Relaxed structures: Im-3m Cr(110) on Pm-3m YZn(110)

3 cells of Cr(110) on 2 of YZn(110), with [1-11] along [1-10]; the film is strained by −1.7% and −1.7% in the plane and +1.9% along its normal. The learned potential PET-MAD placed the film on the substrate, for up to three pairs of terminations. DFT then relaxed up to 6 Å on each side of the interface, with the rest of the substrate held and the rest of the film rigid, and the same atoms of each slab alone.

The interface (Cr36Y10Zn10), relaxed in r2SCAN+rVV10:
56
Lattice="0 5.0246 0 -7.1059 0 0 0 0 38.4" pbc="T T F"
Y -3.556 5.019 7.618
Y -0.003 5.019 7.618
Zn -5.332 2.506 7.672
Zn -1.779 2.506 7.672
Y -7.102 2.509 10.113
Y -3.549 2.509 10.113
Zn -5.326 5.024 10.063
Zn -1.773 5.024 10.063
Y -3.553 0 12.604
Y 0 0 12.604
Zn -5.329 2.512 12.604
Zn -1.776 2.512 12.604
Zn -5.343 0.001 15.054
Zn -1.74 0.001 15.089
Y -3.524 2.497 15.137
Y -7.075 2.51 15.195
Y -7.099 4.974 17.648
Y -3.569 4.952 17.571
Zn -1.966 2.438 17.752
Zn -5.135 2.45 17.863
Cr -5.813 1.069 20.138
Cr -3.469 1.917 20.062
Cr -1.055 2.784 20.14
Cr -5.814 3.611 20.133
Cr -1.144 0.276 20.2
Cr -3.453 4.401 20.279
Cr -4.643 0.243 22.266
Cr -2.269 1.088 22.269
Cr -7.002 1.919 22.262
Cr -4.641 2.737 22.271
Cr -2.268 3.578 22.272
Cr -7.002 4.43 22.261
Cr -1.081 0.236 24.365
Cr -5.821 1.071 24.369
Cr -3.452 1.908 24.369
Cr -1.08 2.75 24.366
Cr -5.818 3.586 24.365
Cr -3.451 4.422 24.369
Cr -4.634 0.234 26.467
Cr -2.265 1.072 26.467
Cr -7.003 1.909 26.467
Cr -4.634 2.746 26.467
Cr -2.265 3.584 26.467
Cr -7.003 4.421 26.467
Cr -1.081 0.234 28.592
Cr -5.818 1.072 28.592
Cr -3.45 1.909 28.592
Cr -1.081 2.746 28.592
Cr -5.818 3.584 28.592
Cr -3.45 4.421 28.592
Cr -4.634 0.234 30.717
Cr -2.265 1.072 30.717
Cr -7.003 1.909 30.717
Cr -4.634 2.746 30.717
Cr -2.265 3.584 30.717
Cr -7.003 4.421 30.717

The strained slab of Im-3m Cr(110) alone (Cr36), relaxed in r2SCAN+rVV10:
36
Lattice="0 5.0246 0 -7.1059 0 0 0 0 24" pbc="T T F"
Cr -1.072 0.21 6.744
Cr -5.809 1.047 6.744
Cr -3.441 1.885 6.744
Cr -1.072 2.722 6.744
Cr -5.809 3.559 6.744
Cr -3.441 4.397 6.744
Cr -4.625 0.21 8.852
Cr -2.256 1.047 8.852
Cr -6.993 1.885 8.852
Cr -4.625 2.722 8.852
Cr -2.256 3.56 8.852
Cr -6.993 4.397 8.852
Cr -1.072 0.21 10.955
Cr -5.809 1.047 10.955
Cr -3.441 1.885 10.955
Cr -1.072 2.722 10.955
Cr -5.809 3.559 10.955
Cr -3.441 4.397 10.955
Cr -4.625 0.21 13.063
Cr -2.256 1.047 13.063
Cr -6.994 1.885 13.063
Cr -4.625 2.722 13.063
Cr -2.256 3.559 13.063
Cr -6.994 4.397 13.063
Cr -1.072 0.21 15.188
Cr -5.809 1.047 15.188
Cr -3.441 1.885 15.188
Cr -1.072 2.722 15.188
Cr -5.809 3.559 15.188
Cr -3.441 4.397 15.188
Cr -4.625 0.21 17.313
Cr -2.256 1.047 17.313
Cr -6.994 1.885 17.313
Cr -4.625 2.722 17.313
Cr -2.256 3.559 17.313
Cr -6.994 4.397 17.313
